Relaxed structures from a DFT study of the coincidence interface of C54 TiSi2(001) with Ti-terminated TiN(111)

They can include metastable forms and reference structures, such as a clean host or a free molecule. Learned potentials proposed many of the starting structures, and made any amorphous part.

A slab (N57Si84Ti118), relaxed in r2SCAN with the first 59 atoms held:
259
Lattice="11.873 4.1324 0 2.3153 12.3972 0 0 0 33.9729" pbc="T T F"
N 5.993 2.881 15.229
N 10.833 10.036 15.237
N 9.554 12.662 15.238
N 11.152 15.067 15.237
N 1.489 0.721 15.271
N 3.136 3.07 15.26
N 10.489 5.062 15.32
N 7.623 5.269 15.256
N 4.684 5.479 15.279
N 1.853 5.725 15.313
N 12.097 7.457 15.329
N 9.222 7.666 15.3
N 6.315 7.886 15.323
N 3.45 8.088 15.281
N 7.937 10.29 15.287
N 5.061 10.464 15.336
N 2.166 10.709 15.298
N 12.441 12.46 15.27
N 6.671 12.865 15.261
Ti 6.109 4.567 16.322
Ti 10.93 11.698 16.331
Ti 4.564 2.109 16.443
Ti 7.717 6.919 16.449
Ti 9.324 9.356 16.429
Ti 5.141 12.143 16.434
Ti 1.655 2.391 16.473
Ti 8.968 4.285 16.501
Ti 3.227 4.673 16.516
Ti 4.81 7.104 16.488
Ti 1.941 7.447 16.51
Ti 12.232 9.164 16.485
Ti 3.497 9.743 16.483
Ti 8.077 11.992 16.491
Ti 2.342 12.382 16.474
Ti 12.467 14.15 16.455
Ti 9.672 14.332 16.466
Ti 10.572 6.721 16.586
Ti 6.492 9.552 16.588
Si 6.182 6.657 18.647
Si 10.833 9.557 18.649
Si 13.532 13.508 18.639
Si 8.488 13.602 18.632
Si 1.203 1.204 18.694
Si 3.486 2.709 18.654
Si 8.522 5.519 18.661
Si 8.543 10.79 18.662
Si 3.856 11.013 18.678
Si 10.798 15.091 18.67
Ti 6.071 3.892 18.818
Si 3.765 5.577 18.79
Si 1.316 6.602 18.796
Ti 10.915 12.4 18.816
Ti 1.279 3.96 18.88
Ti 10.782 3.991 18.899
Ti 3.899 8.213 18.901
Ti 8.494 8.15 18.886
Ti 6.212 12.269 18.864
Si 6.184 9.599 19.043
Si 10.831 6.714 19.057
Si 12.239 8.811 5.889
Si 8.097 11.891 5.87
Ti 12.028 6.351 6.519
Ti 10.481 10.602 6.522
Ti 2.266 6.305 6.611
Ti 6.025 2.398 6.653
Ti 5.596 10.591 6.672
Ti 7.412 5.3 6.824
Ti 2.18 10.567 6.761
Si 6.376 7.898 6.911
Si 3.875 8.446 6.885
Si 2.2 3.733 7.037
Si 4.728 4.775 6.987
Si 10.183 4.754 7.038
Si 10.23 8.121 7.049
Si 12.484 12.407 7.022
Si 3.928 12.565 6.962
Si 6.371 13.097 7.046
Si 10.905 15.293 7.007
Si 8.012 9.773 7.059
Si 9.966 12.947 7.091
Ti 12.218 9.051 8.884
Ti 8.094 11.927 8.867
Ti 11.848 4.131 9.047
Ti 4.824 7.127 8.992
Ti 12.516 14.151 9.027
Ti 4.493 2.186 9.078
Ti 1.625 2.301 9.062
Ti 6.098 4.545 9.122
Ti 3.21 4.783 9.122
Ti 10.579 6.654 9.07
Ti 7.706 6.96 9.077
Ti 1.961 7.43 9.079
Ti 6.469 9.529 9.132
Ti 3.567 9.813 9.107
Ti 10.971 11.737 9.13
Ti 8.936 4.344 9.179
Ti 9.374 9.329 9.16
Ti 5.224 12.142 9.169
Ti 9.674 14.36 9.163
N 1.704 4.023 10.25
N 12.354 10.76 10.219
N 3.004 1.424 10.295
N 7.465 3.611 10.326
N 4.583 3.827 10.298
N 11.984 5.775 10.281
N 9.09 6.011 10.301
N 6.215 6.229 10.262
N 3.329 6.453 10.263
N 10.752 8.364 10.262
N 7.849 8.602 10.307
N 4.952 8.802 10.259
N 2.075 9.076 10.264
N 9.448 11.011 10.259
N 6.615 11.21 10.269
N 3.687 11.44 10.28
N 11.068 13.403 10.302
N 8.162 13.591 10.261
N 12.674 15.793 10.28
Ti 1.493 0.689 11.511
Ti 5.973 2.899 11.511
Ti 3.095 3.089 11.503
Ti 10.482 5.059 11.527
Ti 7.593 5.283 11.514
Ti 4.711 5.5 11.494
Ti 1.823 5.708 11.476
Ti 12.1 7.447 11.479
Ti 9.221 7.66 11.52
Ti 6.329 7.883 11.514
Ti 3.465 8.102 11.502
Ti 10.87 10.045 11.476
Ti 7.961 10.276 11.51
Ti 5.061 10.478 11.524
Ti 2.188 10.726 11.494
Ti 12.458 12.457 11.492
Ti 9.555 12.644 11.49
Ti 6.691 12.868 11.497
Ti 11.181 15.06 11.537
N 4.478 2.148 12.765
N 1.602 2.373 12.78
N 8.989 4.341 12.784
N 6.089 4.557 12.771
N 3.211 4.767 12.766
N 10.609 6.721 12.785
N 7.724 6.95 12.79
N 4.827 7.167 12.778
N 1.955 7.375 12.765
N 12.221 9.106 12.766
N 9.34 9.323 12.774
N 6.452 9.54 12.788
N 3.567 9.763 12.785
N 10.949 11.718 12.752
N 8.061 11.936 12.773
N 5.186 12.149 12.781
N 12.568 14.12 12.775
N 9.672 14.328 12.761
N 14.179 16.519 12.794
Ti 7.49 3.613 14.03
Ti 4.589 3.827 14.035
Ti 6.204 6.222 14.037
Ti 2.057 9.043 14.048
Ti 12.333 10.777 14.032
Ti 9.442 10.983 14.025
Ti 11.062 13.394 14.029
Ti 8.187 13.604 14.035
Ti 2.982 1.424 14.051
Ti 1.721 4.048 14.071
Ti 11.986 5.79 14.083
Ti 9.105 5.996 14.074
Ti 3.336 6.426 14.062
Ti 10.726 8.385 14.061
Ti 7.819 8.603 14.086
Ti 4.953 8.829 14.095
Ti 6.564 11.203 14.07
Ti 3.682 11.434 14.056
Ti 12.686 15.789 14.073
Ti 4.926 1.939 20.826
Ti 12.069 14.338 20.82
Si 7.37 3.34 20.879
Si 2.588 3.355 20.936
Si 4.873 4.693 20.896
Ti 7.316 6.079 20.917
Si 2.539 8.793 20.936
Ti 9.689 10.208 20.922
Si 2.585 11.588 20.929
Si 12.12 11.602 20.901
Si 9.615 12.945 20.883
Si 4.85 12.957 20.912
Si 9.641 4.72 20.981
Ti 2.557 6.074 20.978
Ti 12.09 6.052 21.038
Si 4.999 7.459 21.005
Si 9.684 7.472 21.035
Si 7.315 8.809 21.028
Si 12.008 8.815 20.996
Ti 4.905 10.229 21.022
Si 7.353 11.561 20.969
Si 4.982 3.325 23
Si 7.283 4.655 23.032
Si 11.991 12.965 23.009
Ti 9.656 14.347 23.031
Si 12.093 15.713 23.028
Si 0.188 0.498 23.131
Ti 2.569 1.954 23.074
Si 2.501 4.674 23.074
Ti 4.933 6.04 23.086
Ti 9.688 6.055 23.126
Si 2.61 7.474 23.069
Si 7.351 7.455 23.129
Si 12.068 7.496 23.127
Si 4.928 8.786 23.118
Si 9.658 8.821 23.128
Ti 2.558 10.188 23.079
Ti 7.308 10.217 23.121
Ti 12.056 10.246 23.082
Si 9.702 11.641 23.058
Si 4.948 11.65 23.121
Si 7.233 12.952 23.051
Si 1.352 2.649 25.221
Si 6.103 2.635 25.159
Ti 3.756 4.007 25.172
Ti 8.537 3.999 25.163
Si 1.401 5.44 25.217
Si 6.186 5.364 25.182
Si 10.939 5.369 25.236
Si 3.713 6.724 25.213
Si 3.771 9.495 25.221
Si 8.515 9.53 25.243
Si 6.073 10.894 25.229
Si 10.814 10.921 25.196
Ti 8.46 12.28 25.249
Ti 13.224 12.28 25.161
Si 6.123 13.713 25.212
Si 10.885 13.696 25.181
Si 13.185 14.971 25.211
Si 8.48 6.694 25.263
Ti 6.137 8.133 25.307
Ti 10.861 8.142 25.327
Ti 3.729 12.272 25.335
Ti 1.333 4.092 27.346
Si 3.788 5.34 27.344
Si 6.117 6.559 27.316
Ti 8.508 8.096 27.344
Ti 6.086 12.335 27.324
Ti 10.818 12.349 27.342
Si 8.49 13.804 27.282
Si 10.816 15.082 27.334
Si 1.432 1.498 27.37
Si 3.741 2.682 27.37
Ti 10.948 3.925 27.352
Ti 6.14 3.988 27.362
Si 8.538 5.288 27.4
Si 10.815 6.531 27.391
Si 1.327 6.866 27.372
Ti 3.785 8.067 27.357
Si 6.121 9.723 27.385
Si 10.915 9.762 27.356
Si 3.681 10.657 27.374
Si 8.481 10.741 27.378
Si 13.269 13.543 27.376

A slab (N57Si84Ti118, net moment 4.8 μB), relaxed in r2SCAN with the first 59 atoms held:
259
Lattice="11.873 4.1324 0 2.3153 12.3972 0 0 0 33.9729" pbc="T T F"
N 5.993 2.881 15.229
N 10.833 10.036 15.237
N 9.554 12.662 15.238
N 11.152 15.067 15.237
N 1.489 0.721 15.271
N 3.136 3.07 15.26
N 10.489 5.062 15.32
N 7.623 5.269 15.256
N 4.684 5.479 15.279
N 1.853 5.725 15.313
N 12.097 7.457 15.329
N 9.222 7.666 15.3
N 6.315 7.886 15.323
N 3.45 8.088 15.281
N 7.937 10.29 15.287
N 5.061 10.464 15.336
N 2.166 10.709 15.298
N 12.441 12.46 15.27
N 6.671 12.865 15.261
Ti 6.109 4.567 16.322
Ti 10.93 11.698 16.331
Ti 4.564 2.109 16.443
Ti 7.717 6.919 16.449
Ti 9.324 9.356 16.429
Ti 5.141 12.143 16.434
Ti 1.655 2.391 16.473
Ti 8.968 4.285 16.501
Ti 3.227 4.673 16.516
Ti 4.81 7.104 16.488
Ti 1.941 7.447 16.51
Ti 12.232 9.164 16.485
Ti 3.497 9.743 16.483
Ti 8.077 11.992 16.491
Ti 2.342 12.382 16.474
Ti 12.467 14.15 16.455
Ti 9.672 14.332 16.466
Ti 10.572 6.721 16.586
Ti 6.492 9.552 16.588
Si 6.182 6.657 18.647
Si 10.833 9.557 18.649
Si 13.532 13.508 18.639
Si 8.488 13.602 18.632
Si 1.203 1.204 18.694
Si 3.486 2.709 18.654
Si 8.522 5.519 18.661
Si 8.543 10.79 18.662
Si 3.856 11.013 18.678
Si 10.798 15.091 18.67
Ti 6.071 3.892 18.818
Si 3.765 5.577 18.79
Si 1.316 6.602 18.796
Ti 10.915 12.4 18.816
Ti 1.279 3.96 18.88
Ti 10.782 3.991 18.899
Ti 3.899 8.213 18.901
Ti 8.494 8.15 18.886
Ti 6.212 12.269 18.864
Si 6.184 9.599 19.043
Si 10.831 6.714 19.057
Si 12.25 8.799 5.89
Si 8.099 11.894 5.87
Ti 12.038 6.34 6.524
Ti 10.482 10.589 6.527
Ti 2.264 6.305 6.608
Ti 6.026 2.381 6.658
Ti 2.134 10.531 6.741
Ti 5.596 10.583 6.683
Ti 7.377 5.305 6.821
Si 6.369 7.916 6.91
Si 3.887 8.419 6.871
Si 2.22 3.724 7.039
Si 4.679 4.732 6.989
Si 10.182 4.767 7.041
Si 12.464 12.393 7.016
Si 3.923 12.548 6.981
Si 6.371 13.088 7.048
Si 10.934 15.276 6.987
Si 10.247 8.113 7.051
Si 8.013 9.772 7.057
Si 9.967 12.928 7.098
Ti 12.219 9.051 8.883
Ti 8.095 11.928 8.87
Ti 4.825 7.131 8.997
Ti 12.522 14.15 9.027
Ti 4.491 2.187 9.072
Ti 1.624 2.303 9.066
Ti 11.849 4.134 9.064
Ti 6.095 4.544 9.115
Ti 3.206 4.781 9.138
Ti 10.581 6.656 9.076
Ti 7.703 6.955 9.07
Ti 1.961 7.433 9.073
Ti 6.472 9.534 9.136
Ti 3.573 9.824 9.084
Ti 10.97 11.733 9.138
Ti 8.934 4.34 9.175
Ti 9.374 9.324 9.157
Ti 5.229 12.146 9.177
Ti 9.676 14.357 9.156
N 12.356 10.759 10.22
N 3.005 1.427 10.298
N 7.462 3.608 10.323
N 4.584 3.827 10.301
N 1.702 4.023 10.254
N 11.984 5.775 10.286
N 9.089 6.01 10.299
N 6.214 6.229 10.263
N 3.329 6.456 10.263
N 10.751 8.364 10.265
N 7.85 8.599 10.306
N 4.949 8.806 10.254
N 2.079 9.077 10.26
N 9.448 11.008 10.26
N 6.616 11.21 10.273
N 3.688 11.44 10.28
N 11.067 13.401 10.303
N 8.164 13.593 10.261
N 12.672 15.793 10.279
Ti 1.492 0.691 11.513
Ti 5.971 2.9 11.51
Ti 3.094 3.087 11.506
Ti 10.481 5.058 11.529
Ti 7.592 5.283 11.511
Ti 4.711 5.501 11.495
Ti 1.824 5.71 11.478
Ti 12.101 7.445 11.482
Ti 9.219 7.658 11.518
Ti 6.332 7.882 11.512
Ti 3.466 8.102 11.496
Ti 10.869 10.044 11.478
Ti 7.96 10.277 11.511
Ti 5.059 10.477 11.521
Ti 2.189 10.725 11.492
Ti 12.458 12.457 11.491
Ti 9.555 12.644 11.489
Ti 6.691 12.868 11.498
Ti 11.182 15.058 11.533
N 4.479 2.149 12.766
N 1.602 2.373 12.784
N 8.988 4.34 12.784
N 6.09 4.557 12.77
N 3.211 4.768 12.768
N 10.608 6.721 12.786
N 7.723 6.949 12.79
N 4.827 7.168 12.778
N 1.956 7.376 12.764
N 12.221 9.106 12.768
N 9.341 9.322 12.775
N 6.451 9.54 12.788
N 3.567 9.764 12.784
N 10.95 11.718 12.752
N 8.061 11.936 12.774
N 5.187 12.149 12.782
N 12.568 14.121 12.774
N 9.673 14.329 12.759
N 14.178 16.518 12.795
Ti 7.492 3.612 14.031
Ti 4.589 3.827 14.036
Ti 6.204 6.226 14.035
Ti 2.057 9.044 14.047
Ti 12.335 10.776 14.032
Ti 9.441 10.982 14.026
Ti 11.062 13.394 14.028
Ti 8.186 13.604 14.034
Ti 2.983 1.425 14.051
Ti 1.722 4.048 14.072
Ti 11.987 5.789 14.085
Ti 9.108 5.997 14.074
Ti 3.333 6.428 14.062
Ti 10.725 8.38 14.061
Ti 7.819 8.603 14.086
Ti 4.953 8.829 14.095
Ti 6.565 11.203 14.071
Ti 3.682 11.434 14.056
Ti 12.685 15.788 14.074
Ti 4.924 1.935 20.829
Ti 12.072 14.343 20.823
Si 7.371 3.338 20.883
Si 2.589 3.355 20.935
Si 4.872 4.69 20.9
Ti 7.315 6.078 20.917
Si 2.539 8.795 20.935
Ti 9.69 10.209 20.922
Si 2.586 11.59 20.929
Si 12.121 11.605 20.904
Si 9.614 12.948 20.888
Si 4.848 12.955 20.912
Si 9.64 4.721 20.981
Ti 2.558 6.074 20.977
Ti 12.09 6.054 21.038
Si 4.999 7.458 21.005
Si 9.685 7.472 21.035
Si 7.315 8.81 21.029
Si 12.008 8.816 20.996
Ti 4.904 10.229 21.022
Si 7.355 11.561 20.969
Si 4.983 3.323 23.002
Si 7.283 4.655 23.033
Si 11.991 12.967 23.011
Ti 9.657 14.348 23.035
Si 12.094 15.715 23.031
Si 0.188 0.499 23.131
Ti 2.57 1.954 23.074
Si 2.502 4.675 23.074
Ti 4.933 6.04 23.087
Ti 9.689 6.055 23.127
Si 2.61 7.474 23.07
Si 7.351 7.455 23.129
Si 12.068 7.497 23.127
Si 4.927 8.786 23.118
Si 9.659 8.821 23.129
Ti 2.558 10.189 23.079
Ti 7.308 10.217 23.121
Ti 12.057 10.246 23.082
Si 9.702 11.641 23.059
Si 4.949 11.65 23.121
Si 7.233 12.951 23.053
Si 1.352 2.649 25.221
Si 6.103 2.635 25.161
Ti 3.756 4.008 25.174
Ti 8.537 3.999 25.165
Si 1.401 5.441 25.217
Si 6.186 5.363 25.183
Si 10.939 5.369 25.237
Si 3.713 6.725 25.214
Si 3.771 9.496 25.222
Si 8.515 9.53 25.244
Si 6.072 10.894 25.23
Si 10.814 10.922 25.197
Ti 8.461 12.28 25.25
Ti 13.225 12.28 25.162
Si 6.123 13.714 25.214
Si 10.886 13.696 25.183
Si 13.185 14.971 25.212
Si 8.481 6.694 25.264
Ti 6.138 8.134 25.308
Ti 10.862 8.142 25.328
Ti 3.73 12.272 25.335
Ti 1.333 4.092 27.347
Si 3.789 5.341 27.345
Si 6.118 6.558 27.316
Ti 8.508 8.096 27.344
Ti 6.086 12.335 27.326
Ti 10.818 12.349 27.344
Si 8.49 13.803 27.284
Si 10.815 15.082 27.336
Si 1.432 1.497 27.371
Si 3.741 2.682 27.371
Ti 10.948 3.925 27.353
Ti 6.139 3.988 27.364
Si 8.538 5.286 27.402
Si 10.814 6.531 27.393
Si 1.326 6.866 27.373
Ti 3.785 8.068 27.358
Si 6.121 9.723 27.386
Si 10.915 9.762 27.356
Si 3.68 10.658 27.376
Si 8.481 10.742 27.379
Si 13.27 13.543 27.377
